Relaxed point defects in Sr2NbN3 (C2/c)

Each is one defect in a periodic cell, named by the atoms that it adds and removes. Nearby atoms may have rearranged, and its site needn't be the most stable one. Unless it was free, the lattice is the bulk crystal's, which may come from another functional.

Nb in place of one Sr atom (N36Nb13Sr23, charge +2, atomic moments summing to 0.7 μB), loosely relaxed in r2SCAN:
72
Lattice="-9.0343 -5.6187 0.0022 -9.0343 5.6187 0.0022 0.5517 0 -12.5537" pbc="T T T"
N -10.248 1.013 -12.122
N -4.117 1.056 -12.029
N -6.908 -4.479 -11.882
Sr -13.11 1.301 -11.712
Sr -10.182 -4.333 -11.634
Sr -6.992 1.327 -11.516
N -9.801 -1.855 -10.913
N -3.605 -1.848 -10.944
Sr -10.101 3.308 -10.825
N -6.538 3.83 -10.821
Sr -13.012 -2.234 -10.731
Sr -7.159 -2.203 -10.731
Nb -10.176 0.002 -10.513
Nb -4.049 -0.03 -10.464
Nb -16.173 -0.024 -10.378
N -0.004 -0.17 -9.909
N -11.97 0.136 -9.6
N -5.787 -0.024 -9.462
N -8.754 0.892 -9.381
N -2.752 0.95 -9.225
N -15.339 0.713 -8.638
Nb -1.211 -0.003 -8.401
Nb -7.39 -0.096 -8.297
Nb -13.432 -0.008 -8.215
Sr -10.38 -2.266 -8.063
Sr -4.184 -2.266 -8.016
Sr -7.16 3.397 -8.01
N -7.531 -2.096 -7.774
N -10.665 3.848 -7.798
N -13.548 -1.858 -7.746
Nb -7.493 -3.989 -7.168
Sr -4.451 1.234 -7.243
Sr -10.332 1.311 -7.23
N -9.433 -4.452 -6.992
N -7.049 0.981 -6.784
N -12.837 1.007 -6.742
N -4.464 -1.068 -5.751
N -10.384 -1.037 -5.778
N -7.598 4.453 -5.744
N -6.828 -3.793 -5.301
Sr -12.994 -1.381 -5.275
Sr -10.131 4.297 -5.314
Sr -7.055 -1.233 -5.241
N -3.556 1.75 -4.813
N -9.789 1.859 -4.66
Sr -10.1 -3.323 -4.506
Sr -13.167 2.256 -4.521
Nb -16.204 0.025 -4.387
Sr -7.251 2.273 -4.428
Nb -10.149 0.016 -4.213
Nb -4.095 0 -4.217
N -14.846 -0.996 -3.324
N -8.754 -5.447 -3.219
N -2.747 -1.061 -3.153
N -8.773 -0.995 -3.123
N -11.825 -0.035 -3.135
N -5.754 0.081 -3.082
Nb -13.553 0.01 -2.15
Nb -1.402 0.029 -2.105
Nb -7.445 0.046 -2.003
N -14.061 1.841 -1.785
Sr -10.412 2.302 -1.827
Sr -4.467 2.254 -1.774
N -10.916 -3.787 -1.611
Sr -7.557 -3.326 -1.636
N -7.859 1.88 -1.553
Sr -10.618 -1.271 -0.988
Sr -4.54 -1.301 -0.975
Sr -7.448 4.363 -0.912
N -13.427 -1.024 -0.554
N -10.14 4.605 -0.546
N -7.251 -1.008 -0.428
